Relaxed surfaces of InCrO3 (R-3)

Miller indices refer to the conventional cell with roughly a = 5.2 Å, c = 14.2 Å. A slab's termination, or an adsorbate's site, needn't be the most stable one. Unless it was free, the lattice is the bulk crystal's, which may come from another functional.

A (11-20) slab with H2O added as an adsorbate (16 Cr, 2 H, 16 In and 49 O atoms), relaxed in r2SCAN with the first 26 atoms held:
83
Lattice="-4.8775 7.6269 0 -6.3183 -7.6269 0 0 0 24.3107" pbc="T T F"
O -5.947 -5.76 6.02
O -5.229 1.864 6.02
O -7.965 -2.964 6.183
O -7.241 4.663 6.183
O -9.371 -0.723 6.42
O -3.773 -0.724 6.42
In -7.508 -4.854 6.925
In -4.364 -2.761 6.902
In -6.787 2.773 6.926
In -3.646 4.865 6.903
Cr -9.519 1.106 7.026
Cr -3.921 1.106 7.027
Cr -7.644 -1.232 7.092
Cr -2.046 -1.231 7.092
O -7.547 0.686 7.598
O -1.949 0.687 7.597
O -4.107 -4.691 7.761
O -3.389 2.936 7.76
O -5.948 -1.913 8.003
O -5.228 5.715 8.004
O -8.483 -1.978 8.631
O -2.884 -1.977 8.631
O -10.256 0.855 8.771
O -4.658 0.855 8.772
O -6.847 -4.517 8.919
O -6.127 3.11 8.919
In -6.809 1.062 9.542
In -1.217 1.066 9.547
Cr -5.015 -4.981 9.592
Cr -6.907 -2.66 9.604
In -10.097 -1.064 9.589
In -4.493 -1.07 9.607
Cr -4.298 2.637 9.595
Cr -6.195 4.97 9.611
O -5.08 -3.123 10.316
O -4.367 4.498 10.295
O -6.566 -0.842 10.421
O -0.97 -0.838 10.429
O -8.342 1.959 10.637
O -2.751 1.957 10.669
O -6.014 -5.778 11.142
O -5.294 1.857 11.16
O -7.824 -2.973 11.348
O -7.079 4.669 11.376
O -9.292 -0.686 11.496
O -3.682 -0.669 11.511
In -7.546 -4.864 12.22
Cr -7.458 -1.166 12.173
Cr -1.86 -1.147 12.195
Cr -9.333 1.172 12.19
Cr -3.757 1.174 12.237
In -6.843 2.756 12.235
In -3.561 4.885 12.196
In -4.267 -2.707 12.257
O -7.502 0.698 12.851
O -1.917 0.715 12.886
O -4.088 -4.666 13.008
O -3.383 2.963 13.049
O -5.922 -1.852 13.134
O -5.154 5.819 13.179
O -8.423 -1.929 13.782
O -2.822 -1.876 13.816
O -10.198 0.857 14.027
O -4.651 0.884 14.128
O -6.799 -4.545 14.178
O -6.055 3.179 14.167
Cr -6.694 -2.597 14.683
Cr -4.202 2.768 14.742
Cr -6.008 5.087 14.702
Cr -4.789 -4.937 14.76
In -6.812 0.957 14.835
In -1.154 1.059 14.804
In -9.952 -1.06 14.908
In -4.31 -1.078 15.183
O -4.979 -3.13 15.359
O -4.291 4.554 15.409
O -6.427 -0.919 15.608
O -0.748 -0.8 15.633
O -8.33 1.945 15.738
O -2.693 2.067 15.819
H -3.031 1.286 16.355
O -3.347 -0.26 16.797
H -2.486 -0.672 16.944

A (11-20) slab with H2O added as an adsorbate (16 Cr, 2 H, 16 In and 49 O atoms), relaxed in r2SCAN with the first 26 atoms held:
83
Lattice="-4.8775 7.6269 0 -6.3183 -7.6269 0 0 0 24.3107" pbc="T T F"
O -5.947 -5.76 6.02
O -5.229 1.864 6.02
O -7.965 -2.964 6.183
O -7.241 4.663 6.183
O -9.371 -0.723 6.42
O -3.773 -0.724 6.42
In -7.508 -4.854 6.925
In -4.364 -2.761 6.902
In -6.787 2.773 6.926
In -3.646 4.865 6.903
Cr -9.519 1.106 7.026
Cr -3.921 1.106 7.027
Cr -7.644 -1.232 7.092
Cr -2.046 -1.231 7.092
O -7.547 0.686 7.598
O -1.949 0.687 7.597
O -4.107 -4.691 7.761
O -3.389 2.936 7.76
O -5.948 -1.913 8.003
O -5.228 5.715 8.004
O -8.483 -1.978 8.631
O -2.884 -1.977 8.631
O -10.256 0.855 8.771
O -4.658 0.855 8.772
O -6.847 -4.517 8.919
O -6.127 3.11 8.919
In -1.216 1.063 9.544
Cr -5.012 -4.985 9.592
Cr -6.912 -2.658 9.607
In -10.09 -1.061 9.598
In -4.496 -1.064 9.595
In -6.808 1.067 9.551
Cr -4.298 2.634 9.599
Cr -6.191 4.971 9.603
O -5.086 -3.122 10.301
O -4.363 4.496 10.282
O -6.569 -0.843 10.43
O -0.956 -0.838 10.424
O -8.333 1.969 10.646
O -2.75 1.955 10.671
O -6.003 -5.776 11.145
O -5.292 1.86 11.175
O -7.828 -2.972 11.36
O -7.086 4.672 11.352
O -9.287 -0.682 11.509
O -3.677 -0.663 11.491
In -7.561 -4.884 12.206
In -4.289 -2.693 12.217
Cr -7.468 -1.167 12.186
Cr -1.847 -1.155 12.188
Cr -9.318 1.178 12.199
In -3.58 4.859 12.194
Cr -3.741 1.165 12.259
In -6.826 2.793 12.253
O -7.483 0.707 12.879
O -1.901 0.713 12.89
O -4.101 -4.647 13.009
O -3.39 2.96 13.072
O -5.931 -1.857 13.165
O -5.176 5.75 13.185
O -2.861 -1.887 13.733
O -8.437 -1.898 13.806
O -10.153 0.878 14.024
O -6.806 -4.526 14.152
O -4.518 0.817 14.193
O -6.116 3.11 14.232
Cr -4.928 -4.916 14.686
Cr -6.747 -2.57 14.703
In -10.095 -1.082 14.796
In -6.652 0.974 14.781
Cr -4.133 2.797 14.837
Cr -6.172 5.109 14.825
In -1.373 1.129 14.896
In -4.227 -1.229 15.218
O -5.099 -3.187 15.411
O -4.387 4.589 15.474
O -0.797 -0.701 15.604
O -6.329 -0.877 15.658
O -8.277 2.038 15.766
O -2.758 2.204 15.877
H -7.914 2.814 16.223
O -2.647 -2.386 16.324
H -2.154 -1.89 16.99

A (11-20) slab with NH3 added as an adsorbate (16 Cr, 3 H, 16 In, 1 N and 48 O atoms), relaxed in r2SCAN with the first 26 atoms held:
84
Lattice="-4.8775 7.6269 0 -6.3183 -7.6269 0 0 0 24.3107" pbc="T T F"
O -5.947 -5.76 6.02
O -5.229 1.864 6.02
O -7.965 -2.964 6.183
O -7.241 4.663 6.183
O -9.371 -0.723 6.42
O -3.773 -0.724 6.42
In -7.508 -4.854 6.925
In -4.364 -2.761 6.902
In -6.787 2.773 6.926
In -3.646 4.865 6.903
Cr -9.519 1.106 7.026
Cr -3.921 1.106 7.027
Cr -7.644 -1.232 7.092
Cr -2.046 -1.231 7.092
O -7.547 0.686 7.598
O -1.949 0.687 7.597
O -4.107 -4.691 7.761
O -3.389 2.936 7.76
O -5.948 -1.913 8.003
O -5.228 5.715 8.004
O -8.483 -1.978 8.631
O -2.884 -1.977 8.631
O -10.256 0.855 8.771
O -4.658 0.855 8.772
O -6.847 -4.517 8.919
O -6.127 3.11 8.919
In -6.811 1.066 9.546
In -1.216 1.065 9.546
Cr -5.015 -4.984 9.591
Cr -6.908 -2.658 9.606
In -10.094 -1.063 9.594
In -4.493 -1.066 9.603
Cr -4.297 2.637 9.594
Cr -6.192 4.97 9.61
O -5.08 -3.124 10.307
O -4.365 4.5 10.294
O -6.564 -0.84 10.425
O -0.968 -0.839 10.429
O -8.344 1.962 10.646
O -2.748 1.959 10.659
O -6.013 -5.776 11.143
O -5.294 1.854 11.155
O -7.809 -2.966 11.358
O -7.077 4.664 11.374
O -9.286 -0.683 11.503
O -3.68 -0.677 11.509
In -7.549 -4.868 12.224
In -4.272 -2.724 12.234
Cr -7.453 -1.157 12.184
Cr -1.857 -1.149 12.194
Cr -9.338 1.177 12.199
Cr -3.75 1.174 12.229
In -6.831 2.757 12.245
In -3.553 4.879 12.199
O -7.509 0.705 12.866
O -1.912 0.712 12.881
O -4.093 -4.664 13.019
O -3.38 2.963 13.038
O -5.898 -1.829 13.162
O -5.153 5.809 13.177
O -8.423 -1.913 13.788
O -2.824 -1.898 13.805
O -10.23 0.871 14.044
O -4.634 0.864 14.093
O -6.79 -4.502 14.165
O -6.062 3.145 14.186
Cr -6.714 -2.578 14.695
Cr -6.001 5.05 14.695
Cr -4.814 -4.919 14.768
In -6.825 1.011 14.846
In -1.21 1.094 14.835
Cr -4.115 2.732 14.779
In -9.993 -1.055 14.893
In -4.35 -1.068 15.048
O -4.996 -3.109 15.395
O -4.281 4.555 15.411
O -6.429 -0.871 15.626
O -0.806 -0.814 15.63
O -8.36 1.965 15.767
O -2.747 2.018 15.81
H -3.223 0.574 16.812
N -3.351 -0.451 16.942
H -2.412 -0.844 17.008
H -3.885 -0.661 17.777

A (11-20) slab with NH3 added as an adsorbate (16 Cr, 3 H, 16 In, 1 N and 48 O atoms), relaxed in r2SCAN with the first 26 atoms held:
84
Lattice="-4.8775 7.6269 0 -6.3183 -7.6269 0 0 0 24.3107" pbc="T T F"
O -5.947 -5.76 6.02
O -5.229 1.864 6.02
O -7.965 -2.964 6.183
O -7.241 4.663 6.183
O -9.371 -0.723 6.42
O -3.773 -0.724 6.42
In -7.508 -4.854 6.925
In -4.364 -2.761 6.902
In -6.787 2.773 6.926
In -3.646 4.865 6.903
Cr -9.519 1.106 7.026
Cr -3.921 1.106 7.027
Cr -7.644 -1.232 7.092
Cr -2.046 -1.231 7.092
O -7.547 0.686 7.598
O -1.949 0.687 7.597
O -4.107 -4.691 7.761
O -3.389 2.936 7.76
O -5.948 -1.913 8.003
O -5.228 5.715 8.004
O -8.483 -1.978 8.631
O -2.884 -1.977 8.631
O -10.256 0.855 8.771
O -4.658 0.855 8.772
O -6.847 -4.517 8.919
O -6.127 3.11 8.919
In -6.81 1.063 9.544
In -1.216 1.069 9.548
Cr -5.018 -4.991 9.593
Cr -6.913 -2.657 9.612
In -10.088 -1.062 9.607
In -4.496 -1.063 9.595
Cr -4.295 2.641 9.59
Cr -6.189 4.969 9.606
O -5.083 -3.127 10.289
O -4.359 4.502 10.295
O -6.566 -0.839 10.437
O -0.964 -0.839 10.425
O -8.344 1.951 10.657
O -2.742 1.972 10.652
O -5.29 1.854 11.143
O -6.016 -5.774 11.151
O -7.798 -2.966 11.377
O -7.081 4.654 11.364
O -9.283 -0.688 11.522
O -3.681 -0.685 11.501
In -4.27 -2.753 12.192
Cr -1.854 -1.152 12.181
Cr -7.456 -1.145 12.207
Cr -9.347 1.173 12.227
Cr -3.741 1.179 12.207
In -6.843 2.732 12.229
In -3.549 4.859 12.209
In -7.547 -4.875 12.253
O -7.518 0.709 12.921
O -1.909 0.702 12.875
O -4.123 -4.664 13.034
O -3.373 2.954 13.06
O -5.88 -1.842 13.176
O -5.154 5.801 13.167
O -8.421 -1.91 13.808
O -2.822 -1.901 13.782
O -4.652 0.865 13.991
O -10.249 0.879 14.059
O -6.108 3.15 14.15
O -6.82 -4.498 14.208
Cr -6.727 -2.582 14.718
Cr -6.011 5.05 14.69
Cr -4.847 -4.914 14.787
Cr -4.196 2.663 14.781
In -10.013 -1.066 14.889
In -4.419 -1.056 14.853
In -1.257 1.048 14.865
In -6.823 1.105 14.933
O -5.002 -3.082 15.401
O -4.308 4.52 15.4
O -6.404 -0.836 15.623
O -0.813 -0.848 15.618
O -2.818 1.92 15.801
O -8.42 1.991 15.817
N -5.367 1.826 16.864
H -4.342 1.868 16.975
H -5.672 0.969 17.319
H -5.798 2.604 17.349

A (11-20) slab with NH3 added as an adsorbate (16 Cr, 3 H, 16 In, 1 N and 48 O atoms), relaxed in r2SCAN with the first 26 atoms held:
84
Lattice="-4.8775 7.6269 0 -6.3183 -7.6269 0 0 0 24.3107" pbc="T T F"
O -5.947 -5.76 6.02
O -5.229 1.864 6.02
O -7.965 -2.964 6.183
O -7.241 4.663 6.183
O -9.371 -0.723 6.42
O -3.773 -0.724 6.42
In -7.508 -4.854 6.925
In -4.364 -2.761 6.902
In -6.787 2.773 6.926
In -3.646 4.865 6.903
Cr -9.519 1.106 7.026
Cr -3.921 1.106 7.027
Cr -7.644 -1.232 7.092
Cr -2.046 -1.231 7.092
O -7.547 0.686 7.598
O -1.949 0.687 7.597
O -4.107 -4.691 7.761
O -3.389 2.936 7.76
O -5.948 -1.913 8.003
O -5.228 5.715 8.004
O -8.483 -1.978 8.631
O -2.884 -1.977 8.631
O -10.256 0.855 8.771
O -4.658 0.855 8.772
O -6.847 -4.517 8.919
O -6.127 3.11 8.919
In -6.808 1.063 9.542
In -1.218 1.067 9.546
Cr -5.014 -4.979 9.592
Cr -6.906 -2.659 9.604
In -10.097 -1.063 9.589
In -4.493 -1.07 9.608
Cr -4.297 2.637 9.596
Cr -6.195 4.971 9.612
O -5.08 -3.122 10.319
O -4.368 4.499 10.294
O -6.566 -0.841 10.421
O -0.97 -0.837 10.43
O -8.341 1.961 10.636
O -2.75 1.959 10.668
O -6.012 -5.776 11.141
O -5.293 1.859 11.16
O -7.824 -2.97 11.347
O -7.081 4.674 11.378
O -9.293 -0.684 11.496
O -3.681 -0.667 11.511
In -7.545 -4.861 12.216
Cr -7.459 -1.164 12.173
Cr -1.86 -1.143 12.196
Cr -9.332 1.175 12.189
Cr -3.756 1.175 12.239
In -6.842 2.76 12.234
In -3.56 4.883 12.195
In -4.269 -2.7 12.264
O -7.502 0.701 12.849
O -1.913 0.72 12.884
O -4.085 -4.662 13.008
O -5.922 -1.841 13.137
O -3.377 2.965 13.052
O -5.154 5.816 13.178
O -8.423 -1.927 13.783
O -2.827 -1.866 13.822
O -10.195 0.861 14.028
O -4.645 0.883 14.121
O -6.791 -4.536 14.171
O -6.055 3.179 14.167
Cr -6.691 -2.588 14.683
Cr -4.196 2.769 14.745
Cr -6.012 5.089 14.703
Cr -4.783 -4.932 14.76
In -6.805 0.958 14.828
In -1.148 1.076 14.802
In -9.962 -1.061 14.897
In -4.291 -1.07 15.217
O -4.98 -3.129 15.364
O -4.295 4.556 15.417
O -6.432 -0.914 15.619
O -0.76 -0.792 15.624
O -8.321 1.951 15.739
O -2.695 2.055 15.817
H -3.047 1.276 16.395
N -3.417 -0.225 16.938
H -2.525 -0.655 17.164
H -4.027 -0.363 17.737

A (11-20) slab with NH3 added as an adsorbate (16 Cr, 3 H, 16 In, 1 N and 48 O atoms), relaxed in r2SCAN with the first 26 atoms held:
84
Lattice="-4.8775 7.6269 0 -6.3183 -7.6269 0 0 0 24.3107" pbc="T T F"
O -5.947 -5.76 6.02
O -5.229 1.864 6.02
O -7.965 -2.964 6.183
O -7.241 4.663 6.183
O -9.371 -0.723 6.42
O -3.773 -0.724 6.42
In -7.508 -4.854 6.925
In -4.364 -2.761 6.902
In -6.787 2.773 6.926
In -3.646 4.865 6.903
Cr -9.519 1.106 7.026
Cr -3.921 1.106 7.027
Cr -7.644 -1.232 7.092
Cr -2.046 -1.231 7.092
O -7.547 0.686 7.598
O -1.949 0.687 7.597
O -4.107 -4.691 7.761
O -3.389 2.936 7.76
O -5.948 -1.913 8.003
O -5.228 5.715 8.004
O -8.483 -1.978 8.631
O -2.884 -1.977 8.631
O -10.256 0.855 8.771
O -4.658 0.855 8.772
O -6.847 -4.517 8.919
O -6.127 3.11 8.919
In -6.813 1.067 9.548
In -1.212 1.062 9.549
Cr -5.017 -4.987 9.59
Cr -6.912 -2.659 9.608
In -10.09 -1.062 9.599
In -4.493 -1.061 9.6
Cr -4.294 2.638 9.588
Cr -6.189 4.97 9.609
O -5.081 -3.125 10.291
O -4.36 4.499 10.283
O -6.564 -0.84 10.43
O -0.958 -0.842 10.436
O -2.742 1.96 10.649
O -8.343 1.965 10.653
O -5.29 1.852 11.144
O -6.015 -5.767 11.152
O -7.806 -2.969 11.37
O -7.072 4.657 11.373
O -9.279 -0.681 11.508
O -3.676 -0.688 11.511
In -4.262 -2.745 12.194
Cr -7.459 -1.157 12.19
Cr -1.837 -1.161 12.214
Cr -9.342 1.181 12.212
Cr -3.739 1.176 12.207
In -6.818 2.754 12.244
In -3.573 4.875 12.197
In -7.551 -4.875 12.251
O -7.514 0.707 12.876
O -1.907 0.706 12.889
O -4.106 -4.659 13.032
O -3.375 2.961 13.028
O -5.883 -1.845 13.173
O -5.157 5.772 13.199
O -8.42 -1.903 13.799
O -2.828 -1.899 13.805
O -4.652 0.885 14.02
O -10.219 0.886 14.058
O -6.813 -4.497 14.209
O -6.089 3.109 14.191
Cr -6.737 -2.572 14.715
Cr -4.86 -4.897 14.767
In -10.063 -1.09 14.836
Cr -4.129 2.719 14.769
Cr -6.079 5.015 14.83
In -4.429 -1.037 14.851
In -6.875 1.059 14.857
In -1.27 1.053 14.887
O -5.011 -3.071 15.414
O -4.289 4.52 15.432
O -6.418 -0.824 15.611
O -0.796 -0.808 15.657
O -2.83 1.958 15.797
O -8.368 2.059 15.811
H -7.56 3.528 16.43
N -7.013 4.399 16.588
H -2.753 -2.55 17.02
H -6.268 4.217 17.253

A (11-20) slab (16 Cr, 16 In and 48 O atoms), relaxed in r2SCAN with the first 26 atoms held:
80
Lattice="-4.8775 7.6269 0 -6.3183 -7.6269 0 0 0 24.3107" pbc="T T F"
O -5.947 -5.76 6.02
O -5.229 1.864 6.02
O -7.965 -2.964 6.183
O -7.241 4.663 6.183
O -9.371 -0.723 6.42
O -3.773 -0.724 6.42
In -7.508 -4.854 6.925
In -4.364 -2.761 6.902
In -6.787 2.773 6.926
In -3.646 4.865 6.903
Cr -9.519 1.106 7.026
Cr -3.921 1.106 7.027
Cr -7.644 -1.232 7.092
Cr -2.046 -1.231 7.092
O -7.547 0.686 7.598
O -1.949 0.687 7.597
O -4.107 -4.691 7.761
O -3.389 2.936 7.76
O -5.948 -1.913 8.003
O -5.228 5.715 8.004
O -8.483 -1.978 8.631
O -2.884 -1.977 8.631
O -10.256 0.855 8.771
O -4.658 0.855 8.772
O -6.847 -4.517 8.919
O -6.127 3.11 8.919
In -6.813 1.067 9.548
In -1.215 1.068 9.548
Cr -5.016 -4.987 9.591
Cr -6.91 -2.659 9.609
In -10.092 -1.063 9.597
In -4.495 -1.063 9.597
Cr -4.296 2.64 9.591
Cr -6.19 4.969 9.609
O -5.081 -3.126 10.293
O -4.361 4.502 10.293
O -6.563 -0.84 10.428
O -0.965 -0.839 10.428
O -8.345 1.962 10.653
O -2.746 1.962 10.652
O -6.016 -5.771 11.148
O -5.296 1.855 11.148
O -7.797 -2.97 11.372
O -7.077 4.656 11.372
O -9.279 -0.684 11.507
O -3.681 -0.685 11.507
In -4.268 -2.747 12.203
Cr -7.45 -1.152 12.192
Cr -1.852 -1.152 12.192
Cr -9.344 1.177 12.21
Cr -3.746 1.177 12.209
In -3.548 4.88 12.202
In -7.548 -4.878 12.253
In -6.827 2.749 12.253
O -7.513 0.707 12.881
O -1.915 0.707 12.882
O -4.104 -4.665 13.029
O -3.384 2.962 13.029
O -5.878 -1.833 13.169
O -5.157 5.795 13.169
O -8.412 -1.898 13.797
O -2.815 -1.898 13.797
O -10.251 0.88 14.041
O -4.655 0.88 14.038
O -6.813 -4.497 14.203
O -6.094 3.13 14.203
Cr -6.717 -2.578 14.708
Cr -5.996 5.048 14.708
Cr -4.841 -4.916 14.774
Cr -4.121 2.71 14.773
In -9.995 -1.05 14.897
In -4.397 -1.048 14.897
In -6.854 1.046 14.876
In -1.254 1.044 14.875
O -4.99 -3.085 15.381
O -4.269 4.54 15.381
O -6.398 -0.845 15.617
O -0.799 -0.847 15.618
O -2.815 1.949 15.78
O -8.412 1.954 15.783
